Relaxed structures from a DFT study of interstitial H near the interface of amorphous HfO2 on amorphous In3GaZn2O8

They can include metastable forms and reference structures, such as a clean host or a free molecule. Learned potentials proposed many of the starting structures, and made any amorphous part.

A periodic cell (Ga10HHf40In30O160Zn20, charge +1), relaxed in r2SCAN:
261
Lattice="11 0 0 0 11 0 0 0 26.6804" pbc="T T T"
O 4.346 5.737 0.339
In 1.722 9.252 0.27
O 5.068 0.009 0.519
Ga 0.836 4.086 0.742
O 3.471 8.259 0.731
O 10.5 5.39 0.911
In 9.62 1.84 0.952
Zn 5.055 1.877 1.086
O 0.402 7.783 1.135
O 6.994 5.299 1.429
Zn 6.899 7.387 1.432
O 7.408 9.654 1.484
O 8.848 7.34 1.604
In 9.605 9.391 1.791
O 0.572 2.62 1.913
O 0.688 10.215 1.9
In 1.865 0.958 1.998
O 1.936 5.053 1.983
In 4.858 9.506 1.964
In 3.649 6.507 2.116
Zn 7.204 0.424 2.268
In 8.873 5.25 2.333
O 3.56 2.159 2.417
Ga 0.724 6.45 2.412
O 9.219 0.408 2.469
O 6.41 2.278 2.511
Zn 5.912 4.125 2.465
O 9.128 3.19 2.764
O 5.377 7.608 2.765
O 3.12 10.41 2.93
Zn 3.016 3.797 3.287
O 2.104 7.331 3.311
O 4.585 5.023 3.482
O 5.774 10.712 3.542
O 10.497 5.9 3.665
In 1.528 9.247 3.691
Zn 4.234 0.861 3.829
O 10.254 9.092 3.889
Zn 7.727 2.435 3.969
In 10.983 3.393 3.974
O 0.69 1.276 4.235
O 7.87 5.617 4.233
In 9.929 0.144 4.487
In 9.213 7.374 4.628
In 5.753 6.586 4.668
O 1.85 3.927 4.79
O 7.988 0.694 4.943
O 7.265 8.097 4.883
In 6.625 9.949 5.32
O 3.488 1.345 5.487
O 9.773 3.649 5.632
O 7.029 3.097 5.684
O 3.825 6.928 5.687
O 1.844 9.331 5.748
Ga 8.066 4.647 5.846
In 1.526 1.156 6.204
In 2.612 5.264 6.188
O 6.301 5.519 6.372
O 4.737 9.712 6.354
O 10.627 0.074 6.487
O 9.88 7.905 6.521
Ga 3.334 8.485 6.531
Ga 4.242 0.418 6.904
Zn 5.478 3.598 6.881
Zn 0.262 9.19 6.883
In 7.621 1.431 6.957
O 7.465 10.353 7.204
O 5.554 1.579 7.41
O 1.004 5.526 7.431
O 3.809 4.262 7.519
O 8.788 5.28 7.458
In 10.574 3.977 7.636
O 2.712 0.315 7.902
O 0.84 2.256 7.912
Ga 9.123 7.021 7.898
O 9.073 2.33 8.091
Zn 6.357 6.074 8.177
O 2.814 8.106 8.274
In 10.323 0.604 8.55
O 6.316 4.09 8.813
O 7.555 7.563 8.764
O 0.45 9.766 8.754
Zn 1.478 6.726 8.896
In 6.997 9.697 9.085
O 10.415 6.987 9.239
Zn 2.154 1.932 9.312
Zn 5.401 1.329 9.413
In 2.573 9.804 9.524
In 4.293 4.491 9.569
O 4.947 10.398 9.592
O 7.271 1.185 9.671
In 8.014 3.388 9.722
O 10.055 4.259 9.779
O 5.305 6.429 9.842
O 9.047 10.031 9.751
O 3.977 2.464 9.876
Ga 10.441 8.754 10.079
O 2.627 5.767 10.24
O 10.436 1.149 10.548
O 2.285 0.475 10.736
O 1.154 8.25 10.748
Ga 9.838 5.928 10.79
In 7.059 7.101 11.008
In 3.853 7.21 11.146
In 8.486 0.588 11.236
O 1.671 3.003 11.175
O 8.057 5.313 11.191
O 6.625 9.109 11.157
O 9.256 7.743 11.341
In 10.614 3.042 11.515
Ga 5.12 10.146 11.55
O 3.516 9.155 11.575
O 8.49 2.716 11.72
Zn 0.768 0.395 11.893
In 3.54 1.94 11.915
O 4.073 4.123 12.041
In 2.04 4.838 12.083
O 5.398 0.904 12.23
O 10.89 5.233 12.182
O 5.461 6.769 12.561
In 1.347 8.336 12.813
O 10.949 9.906 12.79
Zn 8.077 4.214 12.903
O 8.045 10.743 13.034
O 10.828 1.657 13.169
Ga 5.022 5.098 13.248
O 2.647 6.634 13.164
In 9.177 8.842 13.152
O 2.576 1.008 13.574
O 5.188 9.857 13.665
O 6.418 4.072 13.789
O 10.715 7.439 13.884
O 1.333 4.002 13.973
Zn 5.899 8.07 14.002
O 7.755 7.73 14.075
Hf 6.341 0.429 14.217
O 9.223 4.54 14.426
Hf 10.975 5.577 14.408
H 0.414 10.348 14.429
Zn 3.376 10.379 14.351
Zn 9.678 0.925 14.571
Hf 1.227 2.157 14.665
O 2.253 8.769 14.717
O 4.33 5.29 14.977
O 5.192 1.936 15.096
Hf 3.161 6.983 15.334
O 0.394 10.797 15.308
O 8.072 0.466 15.395
Zn 8.292 6.726 15.577
O 10.498 2.413 15.705
O 4.911 7.971 15.681
Hf 5.828 3.9 15.773
O 1.504 5.938 15.855
O 2.466 2.397 16.244
O 5.844 10.759 16.172
O 9.996 5.941 16.273
O 3.078 10.757 16.293
O 7.493 2.81 16.383
O 6.953 5.461 16.382
Hf 9.265 3.854 16.463
Hf 1.444 9.635 16.775
Hf 4.35 1.213 16.863
O 7.655 7.953 17.052
Hf 5.823 8.941 17.213
Hf 7.804 0.921 17.331
O 4.67 3.407 17.348
O 2.522 7.883 17.299
O 10.815 8.276 17.4
O 0.152 4.121 17.612
Hf 0.635 6.389 17.682
O 9.498 10.696 17.67
Hf 2.038 3.32 17.939
O 9.252 2.096 18.246
O 8.635 4.659 18.225
O 5.959 1.28 18.321
Hf 9.05 8.818 18.349
Hf 7.085 6.032 18.356
O 5.321 7.399 18.443
O 4.5 9.918 18.526
O 7.237 10.036 18.524
O 1.309 10.649 18.49
O 3.376 1.883 18.69
O 2.196 5.198 18.721
O 0.907 2.123 19.126
Hf 10.491 0.57 19.25
O 5.989 4.824 19.348
Hf 3.64 8.161 19.422
Hf 5.255 3.007 19.456
Hf 10.056 3.686 19.457
O 10.686 5.878 19.521
O 8.354 7.198 19.498
O 1.513 7.73 19.761
O 10.023 9.494 20.006
Hf 5.913 10.714 20.046
Hf 2.516 0.681 20.114
O 6.844 2.442 20.509
O 4.53 1.044 20.74
O 9.831 1.946 20.712
O 8.723 4.51 20.745
Hf 1.54 5.789 20.66
O 3.642 6.571 20.671
O 2.731 9.72 20.759
O 5.09 9.042 20.916
O 0.645 0.189 21.017
O 0.505 3.991 21.037
O 4.297 3.694 21.147
Hf 9.298 6.358 21.162
Hf 0.714 9.079 21.212
O 7.344 10.665 21.39
O 2.305 1.931 21.728
O 0.11 6.985 21.892
Hf 7.497 3.485 22.007
Hf 0.321 2.145 22.1
O 8.031 7.622 22.102
Hf 4.408 5.494 22.238
O 6.42 5.205 22.393
O 2.265 5.641 22.55
Hf 3.913 9.139 22.616
Hf 4.159 2.154 22.666
Hf 8.213 9.534 22.678
O 1.972 8.566 22.838
O 10.228 9.402 22.805
O 4.201 0.037 23.125
O 8.864 5.377 23.094
O 6.197 2.362 23.259
O 8.909 2.614 23.281
O 4.814 7.37 23.285
O 4.038 4.052 23.634
O 0.608 0.674 23.733
O 0.448 3.255 23.82
Hf 7.261 6.594 23.816
Hf 1.354 6.869 23.844
O 7.275 8.655 24.274
O 8.621 10.925 24.261
Hf 9.734 4.204 24.548
O 3.219 1.839 24.567
Hf 7.529 1.705 24.689
Hf 10.511 10.251 24.704
O 6.136 0.191 24.927
O 10.933 5.909 24.915
O 3.751 9.2 24.866
O 5.757 5.788 25.005
O 2.806 6.301 25.063
O 0.585 8.502 25.25
Hf 4.129 0.123 25.273
Hf 1.181 1.892 25.281
O 8.054 3.51 25.498
O 8.4 6.274 25.506
Hf 3.867 4.309 25.607
Hf 4.489 7.378 25.604
Hf 7.278 9.892 26.087
O 10.843 0.569 26.21
O 10.605 3.124 26.199
O 9.287 9.151 26.227
O 5.302 3.138 26.35
O 2.176 3.506 26.293
Zn 6.764 4.681 26.308
Hf 10.03 7.112 26.363
O 2.384 0.311 26.514
O 7.926 0.963 26.649
O 6.043 8.287 26.565

A periodic cell (Ga10HHf40In30O160Zn20, charge +1), relaxed in r2SCAN:
261
Lattice="11 0 0 0 11 0 0 0 26.6804" pbc="T T T"
O 4.352 5.718 0.33
In 1.728 9.245 0.277
O 5.069 10.989 0.516
Ga 0.844 4.074 0.742
O 3.478 8.246 0.731
In 9.626 1.827 0.948
O 10.517 5.388 0.914
Zn 5.063 1.864 1.063
O 0.406 7.778 1.132
O 6.994 5.29 1.437
Zn 6.911 7.386 1.429
O 7.425 9.634 1.482
O 8.859 7.332 1.597
In 9.63 9.38 1.799
O 0.58 2.608 1.914
O 0.718 10.194 1.932
In 1.872 0.943 2.013
O 1.942 5.032 1.999
In 4.862 9.493 1.966
In 3.662 6.487 2.107
Zn 7.222 0.402 2.257
In 8.881 5.255 2.327
O 3.566 2.153 2.403
Ga 0.736 6.446 2.408
O 9.24 0.395 2.479
O 6.404 2.252 2.51
Zn 5.92 4.103 2.466
O 9.132 3.19 2.752
O 5.387 7.595 2.769
O 3.139 10.399 2.961
Zn 3.018 3.78 3.301
O 2.125 7.314 3.309
O 4.59 5.005 3.482
O 5.803 10.691 3.548
O 10.52 5.887 3.671
Zn 4.282 0.87 3.798
In 1.572 9.224 3.753
Zn 7.752 2.399 3.943
O 10.29 9.075 3.902
In 10.978 3.406 3.962
O 0.695 1.289 4.245
O 7.898 5.627 4.223
In 9.971 0.117 4.512
In 5.774 6.571 4.657
In 9.251 7.366 4.669
O 1.855 3.867 4.828
O 8.03 0.673 4.945
O 7.289 8.078 4.916
In 6.654 9.936 5.332
O 3.514 1.363 5.446
O 7.05 3.08 5.641
O 9.789 3.654 5.641
O 3.868 6.889 5.744
Ga 8.085 4.639 5.824
O 1.889 9.191 5.824
In 1.552 1.331 6.199
In 2.609 5.249 6.2
O 6.307 5.465 6.334
O 4.758 9.709 6.372
O 10.723 0.076 6.516
O 9.907 7.98 6.543
Ga 3.408 8.435 6.609
Zn 5.486 3.575 6.816
Ga 4.25 0.429 6.857
In 7.632 1.443 6.937
Zn 0.332 9.204 6.976
O 7.485 10.369 7.213
O 5.57 1.565 7.398
O 8.799 5.357 7.414
O 1.003 5.56 7.437
O 3.801 4.172 7.469
In 10.544 4.014 7.664
O 2.725 0.396 7.868
O 0.843 2.323 7.928
Ga 9.136 7.099 7.913
O 9.064 2.333 8.085
Zn 6.461 6.032 8.126
O 2.973 8.1 8.424
In 10.312 0.59 8.538
O 7.539 7.586 8.736
O 6.36 4.05 8.77
O 0.544 9.767 8.887
Zn 1.397 6.682 8.971
In 7.045 9.705 9.097
O 10.393 7.035 9.264
Zn 5.411 1.307 9.392
Zn 2.106 2.061 9.375
In 4.352 4.453 9.495
In 2.66 9.963 9.464
O 4.928 10.386 9.612
O 7.271 1.175 9.725
O 5.325 6.407 9.722
O 9.089 10.043 9.729
In 8.021 3.345 9.771
O 10.032 4.26 9.794
O 3.996 2.454 9.876
O 2.68 5.614 10.168
Ga 10.53 8.778 10.256
O 10.406 1.268 10.478
In 3.722 7.365 10.613
O 1.32 7.874 10.737
O 2.316 0.517 10.803
Ga 9.782 5.92 10.775
In 6.985 7.075 10.999
O 6.644 9.12 11.144
O 1.651 3.011 11.174
O 7.983 5.269 11.162
In 8.531 0.569 11.255
O 9.151 7.669 11.315
In 10.613 3.073 11.634
O 3.491 9.144 11.586
Ga 5.12 10.115 11.588
Zn 0.66 0.381 11.723
O 8.502 2.701 11.795
In 3.596 1.99 11.917
O 10.847 9.66 12.037
O 4.029 4.083 12.119
In 2.034 4.854 12.069
O 5.419 0.893 12.245
O 10.865 5.264 12.164
O 5.27 6.797 12.436
In 1.406 8.337 12.79
Zn 8.085 4.26 12.918
O 10.845 1.467 13.13
In 9.152 8.775 13.095
O 8.181 10.735 13.1
Ga 4.996 5.149 13.216
H 2.432 0.224 13.322
O 2.252 6.458 13.456
O 5.308 9.79 13.59
O 2.698 1.087 13.66
O 6.409 4.154 13.778
O 1.157 3.882 13.938
O 10.708 7.572 13.915
Zn 5.873 7.944 13.933
O 7.722 7.637 14.01
Hf 6.336 0.439 14.214
O 9.255 4.654 14.402
Hf 0.061 5.65 14.381
Zn 9.675 0.639 14.601
O 2.221 8.739 14.736
Hf 1.04 2.056 14.757
Zn 3.859 9.817 14.902
O 4.353 5.341 14.979
O 5.232 1.97 15.082
O 0.396 10.93 15.345
Hf 3.07 6.896 15.401
O 7.983 0.444 15.457
Zn 8.335 6.745 15.549
O 4.825 8.053 15.624
O 10.306 2.39 15.665
Hf 5.836 3.931 15.755
O 1.506 5.782 15.966
O 5.634 10.685 16.052
O 2.411 2.404 16.219
O 10.035 6.003 16.263
O 7.493 2.855 16.393
Hf 9.251 3.943 16.422
O 6.992 5.473 16.362
O 3.007 10.767 16.362
Hf 1.268 9.753 16.666
Hf 4.281 1.274 16.805
O 7.649 7.959 17.034
Hf 5.829 8.936 17.225
O 4.629 3.442 17.305
O 2.468 7.818 17.315
Hf 7.811 1.005 17.369
O 10.774 8.311 17.396
O 0.104 4.094 17.6
Hf 0.63 6.444 17.721
O 9.481 10.714 17.68
Hf 1.994 3.344 17.923
O 5.911 1.288 18.236
O 8.629 4.676 18.221
O 9.229 2.098 18.311
Hf 7.085 6.029 18.342
Hf 9.024 8.838 18.349
O 5.282 7.369 18.372
O 4.498 9.874 18.529
O 7.201 10.062 18.481
O 1.249 10.683 18.48
O 3.347 1.903 18.66
O 2.168 5.182 18.759
O 0.885 2.149 19.145
Hf 10.472 0.571 19.269
O 5.976 4.815 19.317
Hf 3.567 8.139 19.346
Hf 5.224 3.006 19.419
Hf 10.047 3.69 19.46
O 10.664 5.869 19.524
O 8.332 7.209 19.492
O 1.457 7.712 19.738
O 9.994 9.496 20.016
Hf 5.886 10.699 20.04
Hf 2.489 0.674 20.076
O 6.817 2.414 20.463
O 4.506 1.036 20.704
O 9.818 1.954 20.747
O 8.693 4.513 20.737
Hf 1.516 5.78 20.676
O 3.618 6.594 20.66
O 2.712 9.698 20.711
O 5.096 9.044 20.916
O 0.638 0.182 21.023
O 4.294 3.688 21.125
O 0.478 4.002 21.062
Hf 9.281 6.357 21.16
Hf 0.696 9.075 21.204
O 7.344 10.658 21.362
O 2.3 1.927 21.705
O 0.095 6.982 21.896
Hf 7.478 3.451 21.973
Hf 0.323 2.144 22.102
O 8.014 7.623 22.094
Hf 4.406 5.49 22.21
O 6.419 5.185 22.381
Hf 4.144 2.143 22.645
O 2.268 5.641 22.553
Hf 3.91 9.122 22.585
Hf 8.202 9.537 22.67
O 1.963 8.562 22.818
O 10.216 9.4 22.806
O 4.19 0.024 23.105
O 8.87 5.388 23.093
O 6.184 2.34 23.237
O 8.879 2.622 23.285
O 4.811 7.356 23.273
O 4.037 4.046 23.613
O 0.604 0.669 23.737
O 0.436 3.247 23.826
Hf 7.259 6.585 23.806
Hf 1.354 6.87 23.846
O 7.273 8.648 24.272
O 8.612 10.927 24.261
Hf 9.722 4.202 24.546
O 3.213 1.83 24.554
Hf 7.511 1.709 24.692
Hf 10.504 10.245 24.702
O 6.129 0.183 24.925
O 10.933 5.905 24.913
O 3.751 9.186 24.854
O 5.757 5.778 24.997
O 2.805 6.297 25.065
O 0.589 8.5 25.248
Hf 4.124 0.108 25.257
Hf 1.179 1.884 25.283
O 8.055 3.503 25.515
O 8.4 6.262 25.506
Hf 3.873 4.297 25.588
Hf 4.491 7.37 25.594
Hf 7.279 9.883 26.083
O 10.846 0.556 26.217
O 10.606 3.118 26.202
O 9.289 9.143 26.224
O 5.311 3.118 26.321
O 2.181 3.502 26.286
Zn 6.765 4.686 26.31
Hf 10.032 7.107 26.357
O 2.389 0.302 26.514
O 6.044 8.276 26.565
O 7.921 0.953 26.654

A periodic cell (Ga10HHf40In30O160Zn20, charge -1), relaxed in r2SCAN:
261
Lattice="11 0 0 0 11 0 0 0 26.6804" pbc="T T T"
O 4.349 5.734 0.322
In 1.723 9.245 0.253
O 5.052 0.014 0.504
Ga 0.845 4.079 0.735
O 3.475 8.258 0.717
In 9.627 1.834 0.943
O 10.514 5.393 0.913
Zn 5.068 1.878 1.074
O 0.396 7.789 1.12
O 7.01 5.295 1.423
Zn 6.902 7.385 1.413
O 7.413 9.658 1.466
O 8.849 7.339 1.575
In 9.609 9.387 1.786
O 0.586 2.608 1.907
In 4.868 9.507 1.945
O 0.698 10.218 1.891
In 1.889 0.955 1.963
O 1.944 5.05 1.977
In 3.662 6.504 2.103
Zn 7.219 0.424 2.261
In 8.886 5.268 2.346
O 3.573 2.164 2.415
Ga 0.731 6.454 2.396
O 9.231 0.407 2.474
O 6.435 2.281 2.497
Zn 5.926 4.121 2.454
O 9.148 3.202 2.767
O 5.388 7.609 2.755
O 3.127 10.412 2.92
Zn 3.03 3.801 3.302
O 2.114 7.347 3.277
O 4.605 5.023 3.467
O 5.784 10.718 3.526
O 10.507 5.932 3.664
In 1.529 9.254 3.692
Zn 4.234 0.853 3.832
O 10.256 9.092 3.881
Zn 7.746 2.445 3.971
In 10.997 3.388 3.993
O 7.888 5.629 4.243
O 0.683 1.285 4.266
In 9.941 0.129 4.519
In 5.774 6.587 4.673
In 9.242 7.381 4.685
O 1.858 3.967 4.793
O 8.004 0.705 4.947
O 7.286 8.113 4.863
In 6.637 9.961 5.314
O 3.488 1.355 5.481
O 9.796 3.67 5.649
O 7.051 3.113 5.682
O 3.833 6.926 5.654
O 1.841 9.315 5.743
Ga 8.09 4.666 5.869
In 1.529 1.164 6.236
In 2.61 5.28 6.237
O 4.738 9.732 6.305
O 6.328 5.541 6.39
O 10.651 0.046 6.523
Ga 3.354 8.486 6.503
O 9.915 7.941 6.56
Ga 4.252 0.429 6.903
Zn 5.507 3.615 6.883
In 7.625 1.442 6.974
Zn 0.331 9.182 6.994
O 7.446 10.367 7.204
O 5.56 1.589 7.413
O 3.837 4.261 7.514
O 8.83 5.334 7.451
O 1.014 5.553 7.487
In 10.579 3.992 7.688
O 2.72 0.306 7.887
O 0.857 2.272 7.928
Ga 9.164 7.07 7.96
O 9.085 2.325 8.091
Zn 6.417 6.073 8.222
O 2.844 8.113 8.231
In 10.309 0.573 8.584
O 6.362 4.079 8.798
O 7.566 7.582 8.768
O 0.485 9.763 8.871
Zn 1.483 6.75 8.99
In 7.011 9.68 9.093
O 10.403 7.024 9.322
Zn 5.416 1.323 9.432
Zn 2.149 1.952 9.351
In 2.622 9.791 9.522
In 4.355 4.486 9.573
O 4.945 10.399 9.58
O 7.286 1.205 9.716
O 9.044 10.03 9.733
In 8.031 3.355 9.78
O 10.045 4.246 9.804
O 3.997 2.47 9.888
O 5.357 6.428 9.885
O 2.704 5.685 10.217
Ga 10.492 8.796 10.314
O 10.431 1.19 10.544
O 2.337 0.473 10.729
O 1.366 8.012 10.667
Ga 9.81 5.928 10.831
In 7.116 7.135 11.118
In 3.855 7.203 11.142
O 6.618 9.136 11.144
O 1.67 2.984 11.197
O 8.023 5.268 11.19
In 8.52 0.527 11.27
O 9.226 7.692 11.458
In 10.614 3.021 11.588
O 3.534 9.166 11.601
Ga 5.13 10.159 11.565
O 8.505 2.679 11.791
Zn 0.803 0.39 11.863
In 3.555 1.953 11.94
O 10.884 9.694 12.048
O 4.072 4.11 12.099
In 2.045 4.848 12.066
O 5.418 0.921 12.229
O 10.878 5.172 12.183
O 5.483 6.789 12.591
In 1.439 8.358 12.748
Zn 8.034 4.203 12.916
O 2.719 6.635 13.14
O 8.066 10.721 13.079
O 10.891 1.5 13.195
Ga 4.983 5.141 13.292
In 9.386 8.922 13.428
O 2.599 1 13.589
O 5.209 9.861 13.649
O 6.381 4.1 13.821
O 10.868 7.38 13.779
O 1.329 4.014 13.95
Zn 5.961 8.097 14.018
O 7.816 7.757 14.081
Hf 6.367 0.443 14.207
O 9.151 4.637 14.431
Hf 10.981 5.558 14.403
Zn 3.419 10.365 14.361
Zn 9.808 0.689 14.693
Hf 1.238 2.166 14.671
O 2.208 8.797 14.714
O 4.312 5.317 15.032
O 10.59 9.911 14.99
O 5.199 1.939 15.11
O 8.038 0.589 15.403
Hf 3.154 7.014 15.391
O 10.437 2.487 15.585
Zn 8.281 6.684 15.554
O 4.92 7.996 15.67
Hf 5.795 3.899 15.795
O 1.497 5.921 15.843
H 0.801 0.648 16.002
O 5.821 10.732 16.146
O 2.536 2.48 16.195
O 10.008 5.955 16.279
O 3.008 10.733 16.255
O 7.46 2.86 16.448
Hf 9.248 3.88 16.442
O 6.932 5.467 16.397
Hf 1.063 9.84 16.423
Hf 4.288 1.165 16.819
O 7.649 7.941 17.05
Hf 5.833 8.942 17.212
Hf 7.783 0.948 17.326
O 4.648 3.444 17.39
O 2.586 7.694 17.352
O 10.82 8.271 17.407
O 0.157 4.102 17.59
O 9.5 10.674 17.618
Hf 0.682 6.424 17.674
Hf 2.04 3.317 17.918
O 9.274 2.079 18.215
O 8.635 4.65 18.238
O 5.924 1.268 18.288
Hf 9.053 8.799 18.315
Hf 7.07 6.019 18.36
O 5.322 7.383 18.435
O 1.23 10.643 18.423
O 4.489 9.894 18.524
O 7.241 10.044 18.516
O 3.353 1.84 18.637
O 2.201 5.154 18.759
O 0.908 2.13 19.13
Hf 10.502 0.538 19.196
Hf 3.548 8.122 19.264
Hf 5.231 2.986 19.419
Hf 10.069 3.666 19.431
O 6.008 4.803 19.395
O 10.683 5.843 19.517
O 8.355 7.183 19.486
O 1.446 7.687 19.725
Hf 2.494 0.623 20.033
O 9.99 9.478 19.999
Hf 5.93 10.723 20.042
O 6.828 2.396 20.477
Hf 1.525 5.763 20.649
O 4.512 1.041 20.703
O 9.837 1.927 20.695
O 3.615 6.613 20.651
O 2.728 9.66 20.686
O 8.738 4.477 20.754
O 0.648 0.153 20.988
O 0.501 3.975 21.05
O 5.156 9.094 20.956
O 4.268 3.684 21.116
Hf 9.295 6.337 21.133
Hf 0.699 9.053 21.167
O 7.385 10.706 21.376
O 2.302 1.889 21.68
O 0.095 6.968 21.893
Hf 7.471 3.457 21.962
Hf 0.33 2.119 22.052
O 8.024 7.611 22.079
Hf 4.402 5.491 22.177
O 6.413 5.189 22.375
O 2.27 5.634 22.541
Hf 4.133 2.138 22.621
Hf 3.92 9.12 22.551
Hf 8.207 9.527 22.643
O 1.96 8.556 22.801
O 10.219 9.394 22.792
O 4.182 0.022 23.099
O 8.862 5.384 23.093
O 6.176 2.343 23.237
O 8.873 2.611 23.265
O 4.805 7.353 23.269
O 4.04 4.052 23.603
O 0.61 0.658 23.716
O 0.425 3.229 23.798
Hf 7.256 6.587 23.789
Hf 1.352 6.87 23.817
O 8.61 10.918 24.248
O 7.271 8.649 24.255
O 3.205 1.833 24.539
Hf 9.726 4.194 24.52
Hf 7.514 1.706 24.667
Hf 10.505 10.244 24.678
O 3.744 9.191 24.849
O 6.128 0.183 24.913
O 10.931 5.901 24.9
O 5.759 5.782 24.994
O 2.801 6.302 25.054
Hf 4.12 0.113 25.239
O 0.584 8.499 25.232
Hf 1.171 1.892 25.254
O 8.053 3.505 25.489
O 8.392 6.278 25.498
Hf 3.872 4.31 25.574
Hf 4.487 7.376 25.577
Hf 7.284 9.888 26.062
O 10.837 0.571 26.189
O 10.607 3.129 26.193
O 9.29 9.147 26.212
O 5.303 3.136 26.33
O 2.178 3.505 26.27
Zn 6.771 4.688 26.297
Hf 10.027 7.105 26.345
O 2.38 0.306 26.494
O 7.926 0.961 26.634
O 6.04 8.289 26.553
